Relaxed surfaces of K2AuHg (P21/m)

Miller indices refer to the conventional cell with roughly a = 6.6 Å, b = 4.9 Å, c = 9.5 Å, beta = 109.2°. A slab's termination, or an adsorbate's site, needn't be the most stable one. Unless it was free, the lattice is the bulk crystal's, which may come from another functional.

A (10-1) slab (4 Au, 4 Hg and 8 K atoms), relaxed in r2SCAN:
16
Lattice="4.775 0 0 0 9.6407 0 0 0 25.3029" pbc="T T F"
K 3.581 3.483 7.845
K 3.581 8.523 7.862
Hg 1.194 6.027 8.695
Au 1.194 1.167 8.903
Au 3.581 6.019 10.295
Hg 3.581 1.165 10.478
K 1.194 3.668 11.276
K 1.194 8.329 11.411
K 3.581 6.041 13.892
K 3.581 1.061 14.027
Hg 1.194 3.564 14.825
Au 1.194 8.351 15.008
Au 3.581 3.562 16.4
Hg 3.581 8.343 16.608
K 1.194 5.847 17.441
K 1.194 1.247 17.458

A (10-1) slab with Hg2K4 beyond the crystal's formula (6 Au, 8 Hg and 16 K atoms), relaxed in r2SCAN:
30
Lattice="9.6407 0 0 0 9.55 0 0 0 25.3029" pbc="T T F"
K 3.542 1.283 7.808
K 8.516 1.258 7.838
K 3.548 5.887 7.799
K 8.51 5.906 7.824
Hg 6.055 3.582 8.74
Hg 6.042 8.364 8.662
Au 1.183 3.584 8.943
Au 6.021 1.182 10.285
Au 6.036 5.988 10.273
Hg 1.189 1.222 10.502
Hg 1.174 5.967 10.474
K 3.663 8.357 11.245
K 3.711 3.595 11.292
K 8.308 3.577 11.438
K 8.332 8.371 11.419
K 6.038 1.178 13.884
K 6.062 5.973 13.865
K 1.018 5.955 14.011
K 1.067 1.193 14.058
Hg 3.556 3.583 14.829
Hg 3.54 8.328 14.801
Au 8.334 3.562 15.029
Au 8.349 8.368 15.018
Au 3.546 5.966 16.36
Hg 8.328 1.186 16.641
Hg 8.315 5.968 16.563
K 5.86 3.644 17.479
K 1.181 3.663 17.503
K 1.187 8.267 17.495
K 5.854 8.292 17.465

A (10-1) slab with Hg4K8 beyond the crystal's formula (4 Au, 8 Hg and 16 K atoms), relaxed in r2SCAN:
28
Lattice="9.6407 0 0 0 9.55 0 0 0 25.3029" pbc="T T F"
K 3.449 1.244 7.711
K 8.534 1.225 7.713
K 3.484 5.887 7.721
K 8.47 5.891 7.708
Hg 5.974 3.528 8.575
Hg 6.005 8.337 8.561
Au 1.175 3.597 8.867
Au 5.981 1.157 10.15
Hg 1.17 1.216 10.408
Hg 1.107 5.965 10.448
K 8.288 3.511 11.198
K 3.605 8.395 11.228
K 3.665 3.532 11.274
K 8.351 8.431 11.366
K 6.019 1.119 13.937
K 1.064 6.018 14.029
K 1.124 1.155 14.075
K 6.082 6.039 14.105
Hg 3.622 3.585 14.855
Hg 3.559 8.334 14.895
Au 8.388 8.392 15.153
Au 3.554 5.953 16.436
Hg 8.365 1.213 16.742
Hg 8.396 6.022 16.728
K 1.245 3.663 17.582
K 5.9 3.659 17.595
K 1.28 8.306 17.592
K 5.836 8.325 17.59

A (10-1) slab with Au2K4 beyond the crystal's formula (4 Au, 2 Hg and 8 K atoms), relaxed in r2SCAN:
14
Lattice="4.775 0 0 0 9.6407 0 0 0 25.3029" pbc="T T F"
K 3.581 3.503 7.906
K 3.581 8.458 7.943
Au 1.194 1.164 8.921
Hg 3.581 1.187 10.494
Au 3.581 6.011 10.498
K 1.194 3.733 11.266
K 1.194 8.275 11.325
K 3.581 0.996 14.036
K 3.581 6.095 13.978
Hg 1.194 3.543 14.809
Au 1.194 8.359 14.805
Au 3.581 3.565 16.382
K 1.194 1.227 17.397
K 1.194 5.912 17.36

A (10-1) slab with K4 beyond the crystal's formula (4 Au, 4 Hg and 12 K atoms), relaxed in r2SCAN:
20
Lattice="4.775 0 0 0 9.6407 0 0 0 30.495" pbc="T T F"
K 1.194 6.008 7.58
K 1.194 1.178 7.9
K 3.581 3.548 10.526
K 3.581 8.454 10.537
Hg 1.194 6.019 11.287
Au 1.194 1.171 11.407
Au 3.581 6.008 12.944
Hg 3.581 1.164 13.041
K 1.194 3.657 13.885
K 1.194 8.328 14.007
K 3.581 6.042 16.488
K 3.581 1.072 16.61
Hg 1.194 3.566 17.454
Au 1.194 8.361 17.551
Au 3.581 3.558 19.088
Hg 3.581 8.351 19.208
K 1.194 1.181 19.969
K 1.194 5.916 19.958
K 3.581 3.551 22.595
K 3.581 8.362 22.915

A (10-1) slab with Hg2 beyond the crystal's formula (4 Au, 6 Hg and 8 K atoms), relaxed in r2SCAN:
18
Lattice="4.775 0 0 0 9.6407 0 0 0 30.253" pbc="T T F"
Hg 1.194 1.171 8.537
K 3.581 3.454 10.203
K 3.581 8.532 10.212
Hg 1.194 6.022 11.143
Au 1.194 1.152 11.397
Au 3.581 6.02 12.742
Hg 3.581 1.149 12.974
K 1.194 3.662 13.733
K 1.194 8.322 13.875
K 3.581 6.048 16.378
K 3.581 1.067 16.52
Hg 1.194 3.58 17.279
Au 1.194 8.35 17.511
Au 3.581 3.577 18.856
Hg 3.581 8.348 19.11
K 1.194 1.275 20.05
K 1.194 5.838 20.041
Hg 3.581 3.558 21.716

A (10-1) slab with Hg2K8 beyond the crystal's formula (8 Au, 10 Hg and 24 K atoms), relaxed in r2SCAN:
42
Lattice="9.6407 0 0 0 9.55 0 0 0 31.4119" pbc="T T F"
K 3.867 5.971 7.66
K 3.701 1.194 7.758
K 8.515 1.195 7.797
K 8.7 5.971 8.054
Hg 6.152 3.581 8.756
Hg 6.152 8.359 8.756
Au 6.047 1.195 10.303
Au 6.093 5.97 10.334
Hg 1.212 1.191 10.462
K 3.709 3.587 11.244
K 3.715 8.353 11.253
K 8.294 3.515 11.509
K 8.288 8.424 11.516
K 6.01 1.198 13.909
K 6.039 5.965 13.915
K 1.098 1.189 14.028
K 1.076 5.975 14.04
Hg 3.577 3.589 14.825
Hg 3.589 8.349 14.855
Au 8.362 3.587 14.966
Au 8.347 8.35 14.987
Au 3.567 1.2 16.425
Au 3.552 5.963 16.446
Hg 8.325 1.201 16.557
Hg 8.337 5.961 16.587
K 1.197 3.575 17.372
K 1.175 8.361 17.384
K 5.875 3.585 17.497
K 5.904 8.352 17.503
K 3.627 1.126 19.896
K 3.62 6.035 19.903
K 8.199 1.197 20.159
K 8.205 5.963 20.168
Hg 1.062 8.359 20.95
Au 5.821 3.58 21.078
Au 5.867 8.355 21.109
Hg 5.762 1.19 22.656
Hg 5.763 5.969 22.656
K 3.215 3.579 23.358
K 3.399 8.355 23.615
K 8.214 8.356 23.654
K 8.047 3.579 23.752

A (10-1) slab with Au6K12 beyond the crystal's formula (12 Au, 6 Hg and 24 K atoms), relaxed in r2SCAN:
42
Lattice="9.6407 0 0 0 9.55 0 0 0 31.4119" pbc="T T F"
K 3.489 1.197 7.907
K 8.388 1.198 7.981
K 3.295 5.968 8.076
K 8.578 5.967 8.155
Au 1.125 3.537 8.928
Au 1.124 8.402 8.922
Hg 1.155 1.194 10.524
Au 5.986 1.193 10.49
Au 5.981 5.972 10.46
K 3.724 3.541 11.255
K 3.722 8.398 11.256
K 8.243 3.537 11.419
K 8.243 8.403 11.418
K 1.088 1.194 14.02
K 6.017 1.194 13.959
K 1.08 5.968 13.994
K 6.022 5.969 13.961
Hg 3.572 3.585 14.846
Au 8.362 3.586 14.942
Hg 3.577 8.352 14.858
Au 8.354 8.351 14.948
Au 3.56 1.199 16.464
Au 3.553 5.964 16.47
Hg 8.337 1.198 16.554
Hg 8.342 5.965 16.566
K 1.193 3.582 17.418
K 1.185 8.356 17.392
K 5.892 3.581 17.45
K 5.897 8.356 17.453
K 3.671 1.147 19.994
K 3.671 6.013 19.993
K 8.192 1.152 20.156
K 8.19 6.009 20.157
Hg 1.119 8.356 20.888
Au 5.928 8.357 20.922
Au 5.934 3.578 20.952
Au 1.149 1.148 22.49
Au 1.149 6.013 22.483
K 3.336 3.583 23.257
K 8.619 3.582 23.335
K 3.527 8.352 23.43
K 8.426 8.353 23.505

A (10-1) slab with Au4K16 beyond the crystal's formula (8 Au, 4 Hg and 24 K atoms), relaxed in r2SCAN:
36
Lattice="9.6407 0 0 0 9.55 0 0 0 31.4119" pbc="T T F"
K 3.547 5.949 7.938
K 8.368 5.959 8.031
K 1.115 1.2 8.169
K 5.979 1.201 8.168
Au 1.131 5.948 10.491
Au 5.963 5.958 10.491
K 3.544 8.209 11.239
K 3.55 3.711 11.257
K 8.364 3.726 11.439
K 8.37 8.197 11.431
K 1.078 1.201 14.017
K 6.016 1.2 14.018
K 1.088 5.959 13.968
K 6.005 5.962 13.968
Hg 3.546 8.354 14.839
Hg 3.548 3.584 14.864
Au 8.367 3.582 14.947
Au 8.368 8.356 14.935
Au 3.546 1.194 16.477
Au 3.548 5.968 16.465
Hg 8.367 5.966 16.548
Hg 8.368 1.196 16.573
K 1.185 3.591 17.444
K 5.909 3.588 17.444
K 1.196 8.349 17.395
K 5.898 8.35 17.394
K 3.544 1.353 19.981
K 3.55 5.824 19.973
K 8.37 1.341 20.173
K 8.364 5.839 20.154
Au 1.142 3.602 20.921
Au 5.952 3.592 20.921
K 1.158 8.349 23.243
K 5.936 8.349 23.243
K 3.546 3.591 23.381
K 8.367 3.601 23.474

A (10-1) slab with Au4K4 beyond the crystal's formula (6 Au, 2 Hg and 8 K atoms), relaxed in r2SCAN:
16
Lattice="4.775 0 0 0 9.6407 0 0 0 26.266" pbc="T T F"
Au 3.581 1.148 8.193
Au 3.581 5.978 8.192
K 1.194 3.561 8.321
K 1.194 8.381 8.485
K 3.581 1.046 11.404
K 3.581 6.051 11.404
Hg 1.194 3.548 12.21
Au 1.194 8.368 12.415
Au 3.581 3.546 13.851
Hg 3.581 8.367 14.056
K 1.194 1.227 14.862
K 1.194 5.863 14.862
K 3.581 3.533 17.781
K 3.581 8.353 17.945
Au 1.194 1.126 18.073
Au 1.194 5.936 18.074

A (10-1) slab with H added as an adsorbate (8 Au, 1 H, 8 Hg and 16 K atoms), relaxed in r2SCAN with the first 20 atoms held:
33
Lattice="9.55 0 0 0 9.6407 0 0 0 25.3029" pbc="T T F"
K 3.581 3.483 6.595
K 8.356 3.483 6.595
K 3.581 8.523 6.612
K 8.356 8.523 6.612
Hg 1.194 6.028 7.445
Hg 5.969 6.028 7.445
Au 1.194 1.167 7.654
Au 5.969 1.167 7.654
Au 3.581 6.02 9.045
Au 8.356 6.02 9.045
Hg 3.581 1.165 9.229
Hg 8.356 1.165 9.229
K 1.194 3.668 10.026
K 5.969 3.668 10.026
K 1.194 8.33 10.161
K 5.969 8.33 10.161
K 3.581 6.04 12.642
K 8.356 6.04 12.642
K 3.581 1.061 12.777
K 8.356 1.061 12.777
Hg 6.055 3.568 13.482
Hg 1.152 3.569 13.574
Au 1.193 8.351 13.781
Au 5.987 8.356 13.781
Au 3.639 3.569 15.075
Au 8.303 3.563 15.213
Hg 3.572 8.34 15.37
Hg 8.376 8.342 15.409
K 5.985 1.302 16.166
K 5.982 5.801 16.154
K 1.196 1.347 16.267
K 1.193 5.756 16.258
H 9.086 3.547 16.752

A (10-1) slab with H added as an adsorbate (8 Au, 1 H, 8 Hg and 16 K atoms), relaxed in r2SCAN with the first 20 atoms held:
33
Lattice="9.55 0 0 0 9.6407 0 0 0 25.3029" pbc="T T F"
K 3.581 3.483 6.595
K 8.356 3.483 6.595
K 3.581 8.523 6.612
K 8.356 8.523 6.612
Hg 1.194 6.028 7.445
Hg 5.969 6.028 7.445
Au 1.194 1.167 7.654
Au 5.969 1.167 7.654
Au 3.581 6.02 9.045
Au 8.356 6.02 9.045
Hg 3.581 1.165 9.229
Hg 8.356 1.165 9.229
K 1.194 3.668 10.026
K 5.969 3.668 10.026
K 1.194 8.33 10.161
K 5.969 8.33 10.161
K 3.581 6.04 12.642
K 8.356 6.04 12.642
K 3.581 1.061 12.777
K 8.356 1.061 12.777
Hg 1.184 3.568 13.578
Hg 5.979 3.568 13.578
Au 1.174 8.349 13.741
Au 5.988 8.349 13.741
Au 3.581 3.815 15.136
Au 8.356 3.509 15.159
H 3.581 5.601 15.409
Hg 3.581 8.178 15.379
Hg 8.356 8.412 15.377
K 1.294 1.241 16.165
K 5.869 1.241 16.165
K 1.092 5.864 16.249
K 6.07 5.864 16.249

A (10-1) slab (6 Au, 6 Hg and 12 K atoms), relaxed in r2SCAN:
24
Lattice="4.775 0 0 0 9.6407 0 0 0 31.4119" pbc="T T F"
K 3.581 3.477 7.85
K 3.581 8.519 7.868
Hg 1.194 6.019 8.7
Au 1.194 1.166 8.909
Au 3.581 6.006 10.292
Hg 3.581 1.167 10.476
K 1.194 3.665 11.288
K 1.194 8.324 11.408
K 3.581 6.03 13.881
K 3.581 1.085 14.015
Hg 1.194 3.6 14.869
Au 1.194 8.337 14.95
Au 3.581 3.577 16.462
Hg 3.581 8.314 16.543
K 1.194 1.188 17.397
K 1.194 5.885 17.531
K 3.581 3.591 20.004
K 3.581 8.249 20.124
Hg 1.194 1.106 20.935
Au 1.194 5.908 21.12
Au 3.581 1.108 22.503
Hg 3.581 5.896 22.712
K 1.194 3.395 23.544
K 1.194 8.437 23.562

A (20-1) slab (8 Au, 8 Hg and 16 K atoms), relaxed in r2SCAN:
32
Lattice="4.775 0 0 0 17.9004 0 0 0 28.679" pbc="T T F"
K 3.581 3.589 7.867
Hg 1.194 6.118 7.945
K 3.581 17.306 9.339
Au 3.581 6.712 9.515
K 1.194 9.135 9.558
Au 1.194 1.871 9.652
K 3.581 12.687 10.933
Hg 1.194 15.319 10.961
Hg 3.581 2.378 11.14
K 1.194 4.943 11.198
Au 3.581 15.801 12.485
Au 1.194 10.689 12.611
K 3.581 8.082 12.733
K 1.194 0.421 12.827
Hg 3.581 11.276 14.08
K 1.194 13.884 14.139
K 3.581 3.569 14.54
Hg 1.194 6.177 14.599
K 1.194 9.371 15.946
K 3.581 17.033 15.852
Au 3.581 6.764 16.068
Au 1.194 1.652 16.194
K 3.581 12.51 17.481
Hg 1.194 15.076 17.539
Hg 3.581 2.134 17.718
K 1.194 4.766 17.746
Au 3.581 15.583 19.027
K 3.581 8.318 19.121
Au 1.194 10.741 19.164
K 1.194 0.147 19.34
Hg 3.581 11.336 20.734
K 1.194 13.864 20.812

A (10-2) slab (6 Au, 6 Hg and 12 K atoms), relaxed in r2SCAN:
24
Lattice="4.775 0 0 0 13.5516 0 0 0 27.8828" pbc="T T F"
Hg 1.194 4.703 7.949
K 3.581 7.168 8.082
K 1.194 1.481 8.931
Au 3.581 3.872 9.407
Au 1.194 8.536 10.072
K 3.581 11.085 10.089
K 1.194 5.29 11.377
Hg 3.581 7.866 11.498
Hg 1.194 13.061 11.937
K 3.581 2.109 12.46
K 1.194 9.782 13.249
Au 3.581 12.292 13.339
Au 1.194 3.633 14.544
K 3.581 6.143 14.633
K 1.194 0.264 15.422
Hg 3.581 2.864 15.946
Hg 1.194 8.059 16.384
K 3.581 10.635 16.506
K 1.194 4.84 17.794
Au 3.581 7.388 17.81
Au 1.194 12.053 18.476
K 3.581 0.892 18.952
K 1.194 8.757 19.801
Hg 3.581 11.222 19.934

A (111) slab (8 Au, 8 Hg and 16 K atoms), relaxed in r2SCAN:
32
Lattice="8.1333 0 0 0.3843 10.5639 0 0 0 26.6485" pbc="T T F"
K 4.921 6.794 7.904
Hg 6.506 9.992 7.942
K 1.003 1.542 8.08
Au 2.295 4.707 8.157
K 4.845 2.608 8.751
K 1.098 7.859 8.776
Hg 7.67 4.694 8.938
Au 3.924 9.948 9.107
Au 7.488 2.651 10.98
Hg 3.677 7.917 11.11
K 2.136 4.712 11.396
K 6.561 9.995 11.436
K 2.002 0.52 11.99
K 6.372 5.818 12.07
Hg 4.915 2.568 12.237
Au 1.07 7.874 12.305
Au 4.645 0.633 14.343
Hg 0.799 5.939 14.411
K 7.476 2.689 14.579
K 3.712 7.987 14.659
K 7.671 9.076 15.213
K 3.578 3.795 15.253
Hg 2.038 0.591 15.539
Au 6.36 5.856 15.669
Au 2.174 9.124 17.542
Hg 6.178 3.813 17.711
K 4.616 0.649 17.873
K 0.869 5.899 17.897
Au 3.419 3.8 18.491
K 4.711 6.965 18.568
K 0.793 1.714 18.744
Hg 7.726 9.08 18.707
